Relaxed structures: Fm-3m LaH2(110) on Pnma Sb2Se3(100)

2 cells of LaH2(110) on 1 of Sb2Se3(100), with [1-10] along [010]; the film is strained by +3.0% and −0.1% in the plane and −0.8% along its normal. The learned potential PET-MAD placed the film on the substrate, for up to three pairs of terminations. DFT then relaxed up to 6 Å on each side of the interface, with the rest of the substrate held and the rest of the film rigid, and the same atoms of each slab alone.

The interface (24 H, 12 La, 16 Sb and 24 Se atoms), relaxed in r2SCAN+rVV10:
76
Lattice="3.9915 0 0 0 11.6356 0 0 0 48" pbc="T T F"
Se 0.994 2.22 6.686
Se 2.988 5.281 7.503
Sb 2.986 0.526 7.558
Sb 0.992 4.043 8.748
Se 0.998 10.084 8.682
Sb 2.988 7.879 9.665
Se 2.992 1.492 9.936
Se 0.994 6.416 10.767
Sb 0.993 11.212 11.011
Se 2.994 9.385 11.836
Se 0.998 3.567 12.79
Sb 2.994 5.378 13.569
Se 2.994 0.633 13.781
Se 0.998 7.304 14.671
Sb 0.998 1.996 14.951
Sb 2.994 9.64 15.671
Se 2.994 4.331 15.951
Se 0.998 11.002 16.841
Sb 0.998 6.258 17.053
Se 2.994 8.068 17.832
Se 0.998 2.251 18.787
Sb 2.994 0.44 19.566
Se 2.994 5.184 19.778
Se 0.998 10.149 20.667
Sb 0.998 3.822 20.948
Sb 2.994 7.814 21.667
Se 2.994 1.487 21.948
Se 0.998 6.451 22.837
Sb 0.998 11.196 23.049
Se 2.994 9.385 23.829
Se 1.062 3.341 24.734
Sb 3.076 5.187 25.652
Se 1.06 7.228 26.048
Se 3.059 0.393 26.071
Sb 1.064 1.979 26.979
Se 3.066 4.371 28.139
Sb 3.067 9.632 28.4
Sb 1.073 7.507 28.552
Se 1.076 0.118 29.37
La 3.07 5.982 30.792
Se 3.07 9.062 31.081
H 1.075 4.591 31.237
La 3.071 0.455 31.438
H 1.075 1.817 31.719
H 1.075 6.712 32.199
H 1.076 11.521 33.134
H 3.071 4.822 33.151
La 1.075 3.428 33.323
La 1.075 9.006 33.284
H 3.071 1.977 33.375
H 3.071 7.784 33.712
H 3.071 10.32 33.674
La 3.071 0.362 35.276
H 1.075 1.822 35.29
H 1.076 7.594 35.335
H 1.076 4.773 35.352
La 3.072 6.154 35.355
H 1.075 10.495 35.367
H 3.07 1.781 37.281
La 1.077 3.252 37.282
H 3.068 4.722 37.279
H 3.07 7.599 37.281
La 1.077 9.07 37.282
H 3.068 10.54 37.279
La 3.07 0.343 39.316
H 1.069 1.757 39.255
H 1.073 4.75 39.256
La 3.07 6.161 39.316
H 1.069 7.575 39.255
H 1.073 10.567 39.256
La 1.081 3.257 41.01
La 1.081 9.075 41.01
H 3.074 1.92 41.252
H 3.071 4.585 41.254
H 3.074 7.738 41.252
H 3.071 10.403 41.254

The strained slab of Fm-3m LaH2(110) alone (24 H and 12 La atoms), relaxed in r2SCAN+rVV10:
36
Lattice="3.9915 0 0 0 11.6356 0 0 0 23.04" pbc="T T F"
H 1.081 1.719 6.598
H 1.081 4.84 6.599
H 1.081 7.537 6.598
H 1.081 10.657 6.599
La 3.076 0.371 6.77
La 3.076 6.189 6.77
La 1.079 3.279 8.526
La 1.079 9.097 8.526
H 3.074 1.85 8.553
H 3.074 4.708 8.553
H 3.074 7.668 8.553
H 3.074 10.526 8.553
La 3.075 0.369 10.544
H 1.079 1.837 10.541
H 1.079 4.72 10.541
La 3.075 6.187 10.544
H 1.079 7.655 10.541
H 1.079 10.538 10.541
H 3.074 1.806 12.507
La 1.081 3.278 12.508
H 3.072 4.748 12.505
H 3.074 7.624 12.507
La 1.081 9.095 12.508
H 3.072 10.566 12.505
La 3.074 0.368 14.542
H 1.073 1.783 14.481
H 1.076 4.775 14.482
La 3.074 6.186 14.542
H 1.073 7.601 14.481
H 1.076 10.593 14.482
La 1.085 3.282 16.236
La 1.085 9.1 16.236
H 3.078 1.945 16.478
H 3.075 4.611 16.48
H 3.078 7.763 16.478
H 3.075 10.428 16.48
